Relaxed structures: amorphous Y0.7Ti0.3O1.2N0.3 on GaN

The learned potential PET-MAD made the insulator by melting and quenching. DFT then relaxed each cell, the stacks only partly.

A periodic stack with two interfaces, and hydrogen caps where the channel is cut (Ga120H18N134O59Ti13Y30), relaxed in r2SCAN:
374
Lattice="9.5674 5.5237 0 -9.5674 5.5237 0 0 0 46.3528" pbc="T T T"
Ga -0.007 5.534 0.004
Ga -4.779 8.247 0.036
Ga 1.597 8.306 0.003
Ga -6.371 5.539 0.096
Ga -3.158 5.534 0.085
Ga -1.64 8.315 0.117
N 0 1.84 0.613
N -3.192 1.855 0.551
N -4.774 4.591 0.64
N 1.577 4.574 0.617
N 4.783 4.601 0.63
N 7.937 4.655 0.648
N -0.001 7.387 0.635
N 3.208 7.368 0.599
N 3.173 1.851 0.688
N -7.989 4.622 0.652
N -1.569 4.6 0.668
N -3.206 7.361 0.727
Ga -3.189 1.845 2.542
Ga -0.001 1.844 2.569
Ga 3.184 1.848 2.614
Ga -4.781 4.595 2.594
Ga -1.587 4.598 2.596
Ga 1.592 4.596 2.577
Ga 4.787 4.605 2.582
Ga 7.966 4.619 2.597
Ga -3.196 7.364 2.636
Ga 0.004 7.365 2.592
Ga 3.198 7.367 2.565
Ga 1.587 10.129 2.595
N 0 0 3.237
N -4.784 2.762 3.237
N -1.595 2.762 3.237
N 1.595 2.762 3.237
N 4.784 2.762 3.237
N -6.378 5.524 3.237
N -3.189 5.524 3.237
N 0 5.524 3.237
N 3.189 5.524 3.237
N 6.378 5.524 3.237
N -1.595 8.286 3.237
N 1.595 8.286 3.237
Ga 0 0 5.194
Ga -4.784 2.762 5.194
Ga -1.595 2.762 5.194
Ga 1.595 2.762 5.194
Ga 4.784 2.762 5.194
Ga -6.378 5.524 5.194
Ga -3.189 5.524 5.194
Ga 0 5.524 5.194
Ga 3.189 5.524 5.194
Ga 6.378 5.524 5.194
Ga -1.595 8.286 5.194
Ga 1.595 8.286 5.194
N -3.189 1.841 5.835
N 0 1.841 5.835
N 3.189 1.841 5.835
N -7.973 4.603 5.835
N -4.784 4.603 5.835
N -1.595 4.603 5.835
N 1.595 4.603 5.835
N 4.784 4.603 5.835
N 7.973 4.603 5.835
N -3.189 7.365 5.835
N 0 7.365 5.835
N 3.189 7.365 5.835
Ga -3.189 1.841 7.792
Ga 0 1.841 7.792
Ga 3.189 1.841 7.792
Ga -7.973 4.603 7.792
Ga -4.784 4.603 7.792
Ga -1.595 4.603 7.792
Ga 1.595 4.603 7.792
Ga 4.784 4.603 7.792
Ga 7.973 4.603 7.792
Ga -3.189 7.365 7.792
Ga 0 7.365 7.792
Ga 3.189 7.365 7.792
N 0 0 8.432
N -4.784 2.762 8.432
N -1.595 2.762 8.432
N 1.595 2.762 8.432
N 4.784 2.762 8.432
N -6.378 5.524 8.432
N -3.189 5.524 8.432
N 0 5.524 8.432
N 3.189 5.524 8.432
N 6.378 5.524 8.432
N -1.595 8.286 8.432
N 1.595 8.286 8.432
Ga 0 0 10.389
Ga -4.784 2.762 10.389
Ga -1.595 2.762 10.389
Ga 1.595 2.762 10.389
Ga 4.784 2.762 10.389
Ga -6.378 5.524 10.389
Ga -3.189 5.524 10.389
Ga 0 5.524 10.389
Ga 3.189 5.524 10.389
Ga 6.378 5.524 10.389
Ga -1.595 8.286 10.389
Ga 1.595 8.286 10.389
N -3.189 1.841 11.029
N 0 1.841 11.029
N 3.189 1.841 11.029
N -7.973 4.603 11.029
N -4.784 4.603 11.029
N -1.595 4.603 11.029
N 1.595 4.603 11.029
N 4.784 4.603 11.029
N 7.973 4.603 11.029
N -3.189 7.365 11.029
N 0 7.365 11.029
N 3.189 7.365 11.029
H -3.189 1.841 12.049
H 0 1.841 12.049
H 3.189 1.841 12.049
H -7.973 4.603 12.049
H -1.595 4.603 12.049
H 4.784 4.603 12.049
H -3.189 7.365 12.049
H 0 7.365 12.049
H 3.189 7.365 12.049
H -3.189 1.841 16.009
H 0 1.841 16.009
H 3.189 1.841 16.009
H -7.973 4.603 16.009
H -1.595 4.603 16.009
H 4.784 4.603 16.009
H -3.189 7.365 16.009
H 0 7.365 16.009
H 3.189 7.365 16.009
N -3.189 1.841 17.029
N 0 1.841 17.029
N 3.189 1.841 17.029
N -7.973 4.603 17.029
N -4.784 4.603 17.029
N -1.595 4.603 17.029
N 1.595 4.603 17.029
N 4.784 4.603 17.029
N 7.973 4.603 17.029
N -3.189 7.365 17.029
N 0 7.365 17.029
N 3.189 7.365 17.029
Ga 0 0 17.669
Ga -4.784 2.762 17.669
Ga -1.595 2.762 17.669
Ga 1.595 2.762 17.669
Ga 4.784 2.762 17.669
Ga -6.378 5.524 17.669
Ga -3.189 5.524 17.669
Ga 0 5.524 17.669
Ga 3.189 5.524 17.669
Ga 6.378 5.524 17.669
Ga -1.595 8.286 17.669
Ga 1.595 8.286 17.669
N 0 0 19.626
N -4.784 2.762 19.626
N -1.595 2.762 19.626
N 1.595 2.762 19.626
N 4.784 2.762 19.626
N -6.378 5.524 19.626
N -3.189 5.524 19.626
N 0 5.524 19.626
N 3.189 5.524 19.626
N 6.378 5.524 19.626
N -1.595 8.286 19.626
N 1.595 8.286 19.626
Ga -3.189 1.841 20.266
Ga 0 1.841 20.266
Ga 3.189 1.841 20.266
Ga -7.973 4.603 20.266
Ga -4.784 4.603 20.266
Ga -1.595 4.603 20.266
Ga 1.595 4.603 20.266
Ga 4.784 4.603 20.266
Ga 7.973 4.603 20.266
Ga -3.189 7.365 20.266
Ga 0 7.365 20.266
Ga 3.189 7.365 20.266
N -3.189 1.841 22.223
N 0 1.841 22.223
N 3.189 1.841 22.223
N -7.973 4.603 22.223
N -4.784 4.603 22.223
N -1.595 4.603 22.223
N 1.595 4.603 22.223
N 4.784 4.603 22.223
N 7.973 4.603 22.223
N -3.189 7.365 22.223
N 0 7.365 22.223
N 3.189 7.365 22.223
Ga 0 0 22.863
Ga -4.784 2.762 22.863
Ga -1.595 2.762 22.863
Ga 1.595 2.762 22.863
Ga 4.784 2.762 22.863
Ga -6.378 5.524 22.863
Ga -3.189 5.524 22.863
Ga 0 5.524 22.863
Ga 3.189 5.524 22.863
Ga 6.378 5.524 22.863
Ga -1.595 8.286 22.863
Ga 1.595 8.286 22.863
N 0 0 24.82
N -4.784 2.762 24.82
N -1.595 2.762 24.82
N 1.595 2.762 24.82
N 4.784 2.762 24.82
N -6.378 5.524 24.82
N -3.189 5.524 24.82
N 0 5.524 24.82
N 3.189 5.524 24.82
N 6.378 5.524 24.82
N -1.595 8.286 24.82
N 1.595 8.286 24.82
Ga -0.02 1.831 25.429
Ga -3.199 1.857 25.449
Ga 1.582 4.624 25.403
Ga 4.776 4.582 25.428
Ga 3.192 7.384 25.445
Ga -1.586 10.125 25.437
Ga -7.949 4.59 25.494
Ga -4.788 4.615 25.507
Ga -1.591 4.592 25.529
Ga -6.345 7.351 25.481
Ga -3.189 7.369 25.523
Ga 0.003 7.362 25.492
N 4.745 4.546 27.348
N 1.566 4.616 27.346
N 0.021 1.809 27.401
N 8.002 4.646 27.372
N 0.003 7.342 27.438
N 3.203 7.389 27.36
N 6.324 7.377 27.374
N -1.578 4.523 27.512
N -4.803 4.667 27.461
N -6.347 7.381 27.489
N -3.177 7.385 27.505
N 1.67 10.078 27.451
Ga 1.601 2.782 27.697
Ga 6.318 5.507 27.842
Ga 3.18 5.534 27.883
Ga -9.472 5.477 27.989
Ga -4.813 2.822 28.069
Ga -3.172 5.503 28.103
Ga 1.622 8.223 28.112
Ga -1.549 8.338 28.068
Ga -1.634 2.61 28.168
Ga 0.011 5.511 28.177
Ga 4.801 2.805 28.256
Ga -6.388 5.553 28.276
O 6.193 5.342 29.668
O 3.081 5.62 29.678
O -4.918 2.926 29.904
O -1.471 8.646 29.878
O 0.182 10.869 29.851
N -1.598 2.066 30.014
O -3.087 5.45 29.96
O 1.609 7.922 29.95
O 4.898 2.856 30.115
N 0.24 5.382 30.058
O -6.504 5.783 30.093
Ti 7.911 5.671 30.329
Y 4.762 6.482 30.809
Y -1.348 4.085 30.943
Ti 1.678 6.197 30.855
Y -2.898 7.353 31.003
Y -5.032 4.659 31.4
Y 0.226 8.976 31.38
Y 1.117 1.194 31.562
N 7.956 5.325 32.081
O 3.13 5.444 32.133
Y 4.057 3.307 32.205
O -0.227 2.89 32.425
O -2.927 4.176 32.416
O -4.368 6.659 32.448
O 1.136 7.176 32.444
O -8.195 4.898 32.53
O 5.129 7.297 32.701
O -1.503 8.084 32.696
O 2.4 2.333 32.941
Y -2.297 1.986 33.011
O -5.624 4.168 33.603
Ti -2.128 9.59 33.738
Y 3.179 7.273 33.788
N 5.487 3.841 34.043
Y -3.71 5.208 34.235
Y 0.924 3.338 34.42
Y -0.071 7.183 34.42
Y -7.415 4.994 34.635
O 7.283 5.885 34.552
O 0.399 1.061 34.829
O -1.819 2.924 34.905
O 1.373 5.52 35.015
O 1.63 8.471 35.036
O -1.62 5.681 35.073
O -1.158 9.058 35.178
Ti 4.423 2.803 35.491
Ti 5.658 5.391 35.484
O -4.893 6.527 35.624
N 4.221 6.506 35.621
Ti -1.058 1.393 35.844
N 2.676 3.073 35.973
Ti -1.698 4.358 36.352
N -3.519 4.2 36.536
O -0.129 3.07 36.56
N 5.178 3.956 36.785
Y 2.701 5.195 36.767
O 6.588 6.225 36.929
O -7.321 5.228 36.963
Y 5.135 7.795 37.318
O -0.42 0.693 37.395
Y -4.962 5.59 37.621
Y 0.236 9.648 37.599
Y 1.506 1.743 37.749
O -1.077 5.104 38.018
Ti 5.891 4.765 38.318
O 4.358 6.076 38.566
O 7.65 4.465 38.744
O 1.778 4.946 38.89
O 1.256 8.406 38.993
O -5.294 3.632 39.056
O -6.277 6.754 39.053
O -3.018 2.096 39.242
Ti 0.037 4.503 39.259
O -3.632 6.09 39.329
O 0.097 2.743 39.492
O -8.842 5.481 39.473
Y -1.18 0.876 39.739
O 5.104 3.894 39.785
Y -7.005 4.758 40.05
Ti -4.284 2.669 40.339
Y 3.496 5.245 40.407
Y -4.929 7.474 40.632
Ti -2.642 5.396 40.678
O -0.669 5.477 40.776
Y 0.647 7.533 40.794
N -3.432 3.795 41.55
O 4.674 6.86 41.551
O 1.903 6.035 41.826
O 2.318 8.872 41.769
O 7.831 6.209 41.852
N -3.209 6.523 41.934
N -6.329 6.159 42.068
O -0.562 8.489 42.246
N 3.528 3.583 42.286
Y -2.868 2.05 43.137
Y 3.135 7.345 43.238
Y 1.344 4.464 43.281
Y -4.5 5.05 43.257
Y -1.609 10.065 43.262
Y -7.909 4.753 43.377
Ti 3.195 1.968 43.455
Y -1.529 6.756 43.473
Ti 4.535 4.369 43.729
O -4.719 2.895 44.316
O 6.146 5.496 44.303
O 1.662 2.554 44.399
N 3.12 5.367 44.435
N 4.633 2.709 44.506
O -1.495 2.813 44.452
O 0.042 5.62 44.499
O 1.809 8.465 44.536
O -0.082 10.903 44.489
O -3.019 5.621 44.63
O -6.314 5.652 44.602
O -1.876 8.428 44.677
Ga -4.778 2.788 46.244
Ga 1.595 2.72 46.322
Ga -1.562 2.796 46.255
Ga 3.166 5.505 46.33
Ga 6.34 5.531 46.301
Ga 9.543 5.532 46.341

A periodic stack with two interfaces, and hydrogen caps where the channel is cut (Ga120H18N134O59Ti13Y30), relaxed in r2SCAN:
374
Lattice="9.5674 5.5237 0 -9.5674 5.5237 0 0 0 46.2677" pbc="T T T"
Ga -4.679 2.762 0.012
Ga -1.505 2.759 0.03
Ga 3.073 5.622 0.011
Ga 6.369 5.551 0.054
Ga 1.651 8.084 0.068
Ga -1.531 8.302 0.09
Ga 0.048 10.971 0.168
N -1.48 4.638 0.515
N -6.321 7.319 0.549
N -4.681 4.614 0.613
N 4.728 4.63 0.561
N -3.162 7.363 0.557
N 1.666 10.004 0.619
N 0.064 1.804 0.673
N -3.092 1.85 0.693
N 1.64 4.503 0.701
N 7.963 4.621 0.696
N 3.306 7.388 0.728
N 0.007 7.36 0.761
Ga -1.584 4.618 2.531
Ga -6.368 7.362 2.548
Ga -3.193 7.355 2.541
Ga -3.178 1.844 2.613
Ga 0.007 1.848 2.612
Ga -4.763 4.608 2.557
Ga 1.597 4.587 2.623
Ga 4.768 4.604 2.558
Ga 7.965 4.606 2.629
Ga 3.209 7.37 2.641
Ga 1.617 10.104 2.593
Ga -0.002 7.364 2.659
N 0 0 3.237
N -4.784 2.762 3.237
N -1.595 2.762 3.237
N 1.595 2.762 3.237
N 4.784 2.762 3.237
N -6.378 5.524 3.237
N -3.189 5.524 3.237
N 0 5.524 3.237
N 3.189 5.524 3.237
N 6.378 5.524 3.237
N -1.595 8.286 3.237
N 1.595 8.286 3.237
Ga 0 0 5.194
Ga -4.784 2.762 5.194
Ga -1.595 2.762 5.194
Ga 1.595 2.762 5.194
Ga 4.784 2.762 5.194
Ga -6.378 5.524 5.194
Ga -3.189 5.524 5.194
Ga 0 5.524 5.194
Ga 3.189 5.524 5.194
Ga 6.378 5.524 5.194
Ga -1.595 8.286 5.194
Ga 1.595 8.286 5.194
N -3.189 1.841 5.834
N 0 1.841 5.834
N 3.189 1.841 5.834
N -7.973 4.603 5.834
N -4.784 4.603 5.834
N -1.595 4.603 5.834
N 1.595 4.603 5.834
N 4.784 4.603 5.834
N 7.973 4.603 5.834
N -3.189 7.365 5.834
N 0 7.365 5.834
N 3.189 7.365 5.834
Ga -3.189 1.841 7.792
Ga 0 1.841 7.792
Ga 3.189 1.841 7.792
Ga -7.973 4.603 7.792
Ga -4.784 4.603 7.792
Ga -1.595 4.603 7.792
Ga 1.595 4.603 7.792
Ga 4.784 4.603 7.792
Ga 7.973 4.603 7.792
Ga -3.189 7.365 7.792
Ga 0 7.365 7.792
Ga 3.189 7.365 7.792
N 0 0 8.432
N -4.784 2.762 8.432
N -1.595 2.762 8.432
N 1.595 2.762 8.432
N 4.784 2.762 8.432
N -6.378 5.524 8.432
N -3.189 5.524 8.432
N 0 5.524 8.432
N 3.189 5.524 8.432
N 6.378 5.524 8.432
N -1.595 8.286 8.432
N 1.595 8.286 8.432
Ga 0 0 10.389
Ga -4.784 2.762 10.389
Ga -1.595 2.762 10.389
Ga 1.595 2.762 10.389
Ga 4.784 2.762 10.389
Ga -6.378 5.524 10.389
Ga -3.189 5.524 10.389
Ga 0 5.524 10.389
Ga 3.189 5.524 10.389
Ga 6.378 5.524 10.389
Ga -1.595 8.286 10.389
Ga 1.595 8.286 10.389
N -3.189 1.841 11.029
N 0 1.841 11.029
N 3.189 1.841 11.029
N -7.973 4.603 11.029
N -4.784 4.603 11.029
N -1.595 4.603 11.029
N 1.595 4.603 11.029
N 4.784 4.603 11.029
N 7.973 4.603 11.029
N -3.189 7.365 11.029
N 0 7.365 11.029
N 3.189 7.365 11.029
H -3.189 1.841 12.049
H 0 1.841 12.049
H 3.189 1.841 12.049
H -7.973 4.603 12.049
H -1.595 4.603 12.049
H 4.784 4.603 12.049
H -3.189 7.365 12.049
H 0 7.365 12.049
H 3.189 7.365 12.049
H -3.189 1.841 16.009
H 0 1.841 16.009
H 3.189 1.841 16.009
H -7.973 4.603 16.009
H -1.595 4.603 16.009
H 4.784 4.603 16.009
H -3.189 7.365 16.009
H 0 7.365 16.009
H 3.189 7.365 16.009
N -3.189 1.841 17.029
N 0 1.841 17.029
N 3.189 1.841 17.029
N -7.973 4.603 17.029
N -4.784 4.603 17.029
N -1.595 4.603 17.029
N 1.595 4.603 17.029
N 4.784 4.603 17.029
N 7.973 4.603 17.029
N -3.189 7.365 17.029
N 0 7.365 17.029
N 3.189 7.365 17.029
Ga 0 0 17.669
Ga -4.784 2.762 17.669
Ga -1.595 2.762 17.669
Ga 1.595 2.762 17.669
Ga 4.784 2.762 17.669
Ga -6.378 5.524 17.669
Ga -3.189 5.524 17.669
Ga 0 5.524 17.669
Ga 3.189 5.524 17.669
Ga 6.378 5.524 17.669
Ga -1.595 8.286 17.669
Ga 1.595 8.286 17.669
N 0 0 19.626
N -4.784 2.762 19.626
N -1.595 2.762 19.626
N 1.595 2.762 19.626
N 4.784 2.762 19.626
N -6.378 5.524 19.626
N -3.189 5.524 19.626
N 0 5.524 19.626
N 3.189 5.524 19.626
N 6.378 5.524 19.626
N -1.595 8.286 19.626
N 1.595 8.286 19.626
Ga -3.189 1.841 20.266
Ga 0 1.841 20.266
Ga 3.189 1.841 20.266
Ga -7.973 4.603 20.266
Ga -4.784 4.603 20.266
Ga -1.595 4.603 20.266
Ga 1.595 4.603 20.266
Ga 4.784 4.603 20.266
Ga 7.973 4.603 20.266
Ga -3.189 7.365 20.266
Ga 0 7.365 20.266
Ga 3.189 7.365 20.266
N -3.189 1.841 22.223
N 0 1.841 22.223
N 3.189 1.841 22.223
N -7.973 4.603 22.223
N -4.784 4.603 22.223
N -1.595 4.603 22.223
N 1.595 4.603 22.223
N 4.784 4.603 22.223
N 7.973 4.603 22.223
N -3.189 7.365 22.223
N 0 7.365 22.223
N 3.189 7.365 22.223
Ga 0 0 22.863
Ga -4.784 2.762 22.863
Ga -1.595 2.762 22.863
Ga 1.595 2.762 22.863
Ga 4.784 2.762 22.863
Ga -6.378 5.524 22.863
Ga -3.189 5.524 22.863
Ga 0 5.524 22.863
Ga 3.189 5.524 22.863
Ga 6.378 5.524 22.863
Ga -1.595 8.286 22.863
Ga 1.595 8.286 22.863
N 0 0 24.82
N -4.784 2.762 24.82
N -1.595 2.762 24.82
N 1.595 2.762 24.82
N 4.784 2.762 24.82
N -6.378 5.524 24.82
N -3.189 5.524 24.82
N 0 5.524 24.82
N 3.189 5.524 24.82
N 6.378 5.524 24.82
N -1.595 8.286 24.82
N 1.595 8.286 24.82
Ga -4.802 4.597 25.427
Ga -1.582 4.602 25.411
Ga -0.024 1.845 25.478
Ga 3.187 1.848 25.512
Ga -7.963 4.621 25.505
Ga 1.585 4.593 25.473
Ga 4.777 4.608 25.506
Ga 7.962 4.605 25.465
Ga -3.199 7.387 25.462
Ga 0.001 7.372 25.474
Ga 3.171 7.355 25.459
Ga 6.38 7.362 25.458
N -1.608 4.664 27.344
N -0.163 1.858 27.412
N -4.802 4.585 27.381
N 1.502 4.554 27.422
N 7.904 4.59 27.397
N 3.106 7.332 27.389
N -3.249 7.383 27.44
N -0.015 7.395 27.416
N 6.328 7.375 27.382
N 3.154 1.889 27.464
N 4.73 4.64 27.472
N -7.945 4.69 27.47
Ga -3.222 5.528 27.787
Ga 9.489 5.524 28.017
Ga -0.033 5.559 28.033
Ga 4.715 8.249 27.971
Ga 1.466 2.69 28.086
Ga -1.751 2.876 28.099
Ga 3.059 5.488 28.061
Ga 6.353 5.558 28.078
Ga -1.623 8.29 28.076
Ga 1.584 8.339 28.07
Ga 4.731 2.808 28.21
Ga -6.277 5.604 28.194
O 9.351 5.442 29.849
O 4.507 8.101 29.765
O 1.07 2.434 29.856
N -2.224 3.445 29.901
O 2.758 5.357 29.928
O -0.21 5.611 29.909
O -1.628 8.251 29.888
O 1.538 8.517 29.878
O 6.364 5.719 29.955
N 4.865 2.901 30.086
N -5.826 5.64 30.067
Y -7.872 5.032 30.81
Y -1.058 1.61 30.91
Y 4.42 6.291 30.853
Ti -1.538 4.83 30.98
Y 6.608 3.85 31.239
Y -4.563 4.056 31.21
Y 0.023 7.607 31.168
Y 1.683 3.897 31.273
Ti -5.06 7.123 31.27
O -3.168 5.672 31.43
O -0.485 3.493 31.897
N 3.022 2.352 32.276
O 0.642 0.849 32.386
O 4.641 7.784 32.53
O -1.341 8.714 32.491
O 1.294 9.088 32.478
O -0.764 5.979 32.591
O 7.409 6.149 32.7
O 4.972 5.217 32.814
O -3.954 7.914 32.825
O -6.137 5.206 32.863
Ti -7.335 6.648 33.43
O 1.698 4.489 33.505
Ti 5.835 6.775 33.531
Y -0.532 10.369 33.591
O -2.745 3.105 33.828
Y -2.123 7.128 33.876
Ti 2.451 9.313 33.943
Y 3.985 3.558 34.023
Y -0.602 3.869 34.009
N -8.138 5.069 34.77
O 1.694 7.915 34.846
Y 1.448 5.884 35.137
O -1.362 8.987 35.131
N 2.745 1.876 35.154
O -5.439 3.719 35.268
O -3.371 5.436 35.31
Ti -3.612 3.494 35.379
O -0.725 5.681 35.399
O 5.537 6.87 35.356
N -0.088 2.244 35.479
O 3.307 4.954 35.921
Y -5.411 5.851 35.944
Ti 1.038 1.034 36.143
O -4.342 8.236 36.112
Y 0.459 8.923 36.569
Y 6.895 4.019 36.833
O -2.731 3.402 36.98
O 9.1 5.509 37.019
O -7.263 4.743 37.202
O 1.602 6.925 37.232
Y 3.398 3.276 37.285
Y -2.146 5.817 37.28
Y 4.067 6.558 37.251
Y -0.823 2.545 37.646
O 1.547 2.111 37.799
N -1.467 7.993 37.797
O -0.407 4.695 38.129
N -4.691 5.441 38.194
O 5.378 5.118 38.256
Ti -6.201 4.396 38.576
Ti 0.971 5.838 38.579
O 3.758 8.104 38.911
N 2.565 5.025 38.999
O -5.409 7.923 39.398
O -0.515 2.012 39.796
Ti -4.606 6.32 39.872
Y 1.691 2.072 40.008
O -2.766 6.328 40.004
O 0.594 7.022 39.991
Y -1.376 8.184 39.999
N -6.841 5.373 40.066
Y 4.331 4.4 40.374
O -0.257 10.076 40.521
Y 2.654 7.286 40.609
Y 7.61 6.227 40.695
O 6.444 4.301 41.097
Ti -8.182 4.793 41.282
O 2.828 3.162 41.676
O -4.679 5.857 41.831
O -3.355 2.306 41.902
O 3.413 5.804 41.886
O 1.313 0.958 42.178
Y -2.225 5.6 42.246
O -1.628 7.644 42.198
N 2.042 8.826 42.202
O 0.023 5.452 42.604
O 8.187 6.089 42.698
Y -5.334 3.949 42.998
Y 1.939 4.703 43.107
Y -6.089 7.177 43.168
Y 0.319 7.578 43.289
Y -2.762 9.294 43.269
Ti 0.049 1.338 43.6
Ti -3.038 1.772 43.63
O -3.014 5.45 44.209
O 1.576 2.705 44.325
O 4.916 2.904 44.262
O -1.379 2.475 44.423
N -4.433 2.613 44.443
O -6.192 5.359 44.379
O 6.33 5.571 44.467
O -9.201 5.536 44.626
O -1.143 8.536 44.586
N 1.615 6.394 44.924
Ga -3.113 5.515 46.038
Ga -6.314 5.434 46.224
Ga -4.738 8.307 46.155
Ga 1.634 2.705 46.251
Ga 0.197 5.589 46.262
